Relaxed structures: P63/mmc Zr(0001) on Fm-3m Ir2P(111)

4 cells of Zr(0001) on 3 of Ir2P(111), with [2-1-10] along [1-21]; the film is strained by +4.7% and +4.7% in the plane and −3.2% along its normal. The learned potential PET-MAD placed the film on the substrate, for up to three pairs of terminations. DFT then relaxed up to 6 Å on each side of the interface, with the rest of the substrate held and the rest of the film rigid, and the same atoms of each slab alone.

The interface (Ir24P12Zr20), relaxed in r2SCAN+rVV10:
56
Lattice="0 6.774 0 -5.8665 -3.387 0 0 0 36" pbc="T T F"
Ir -5.863 -1.134 6.543
Ir -3.908 2.253 6.543
Ir -1.952 5.64 6.543
P -3.907 -0.003 7.202
P -5.863 3.384 7.202
P -1.952 3.384 7.202
Ir -5.863 1.127 8.103
Ir -1.952 1.127 8.103
Ir -3.907 4.514 8.103
Ir -3.91 -0.001 9.644
Ir -5.865 3.386 9.644
Ir -1.954 3.386 9.644
P -3.91 -2.257 10.463
P -1.955 1.13 10.463
P 0 4.517 10.463
Ir -1.956 -1.129 11.253
Ir -3.911 2.258 11.253
Ir 0 2.258 11.253
Ir -5.86 1.133 12.86
Ir -1.958 1.126 12.859
Ir -3.905 4.507 12.862
P -3.909 2.257 13.619
P -5.864 -1.132 13.654
P -1.954 5.642 13.656
Ir -3.916 -0.02 14.467
Ir -0.014 0.014 14.471
Ir -1.932 3.386 14.466
Ir -3.904 2.254 16.014
Ir -5.863 -1.13 16.114
Ir -1.956 5.638 16.084
P -3.912 0.016 16.844
P -5.844 3.376 16.841
P -1.968 3.369 16.845
Ir -1.983 1.123 17.668
Ir -5.848 1.156 17.661
Ir -3.895 4.485 17.666
Zr -3.898 2.251 19.206
Zr -3.834 -0.808 19.69
Zr -0.683 0.372 19.684
Zr -1.263 3.822 19.692
Zr -4.923 0.668 22.114
Zr -1.99 2.149 22.121
Zr -4.736 3.948 22.115
Zr -1.919 5.65 22.186
Zr -3.879 -1.122 24.585
Zr -0.946 0.571 24.585
Zr -3.879 2.265 24.585
Zr -0.946 3.958 24.585
Zr -4.857 0.566 27.138
Zr -1.924 2.259 27.138
Zr -4.857 3.953 27.138
Zr -1.924 5.646 27.138
Zr -3.889 -1.132 29.494
Zr -0.956 0.562 29.494
Zr -3.889 2.255 29.494
Zr -0.956 3.949 29.494

The strained slab of P63/mmc Zr(0001) alone (Zr20), relaxed in r2SCAN+rVV10:
20
Lattice="0 6.774 0 -5.8665 -3.387 0 0 0 23.04" pbc="T T F"
Zr -3.877 -1.125 6.678
Zr -0.936 0.562 6.664
Zr -3.899 2.264 6.659
Zr -0.946 3.966 6.66
Zr -4.865 0.567 8.999
Zr -1.932 2.261 8.982
Zr -4.862 3.957 9.006
Zr -1.928 5.652 9.009
Zr -3.882 -1.118 11.535
Zr -0.949 0.575 11.535
Zr -3.882 2.269 11.535
Zr -0.949 3.962 11.535
Zr -4.86 0.57 14.089
Zr -1.927 2.264 14.089
Zr -4.86 3.957 14.089
Zr -1.927 5.651 14.089
Zr -3.892 -1.127 16.445
Zr -0.959 0.566 16.445
Zr -3.892 2.259 16.445
Zr -0.959 3.953 16.445
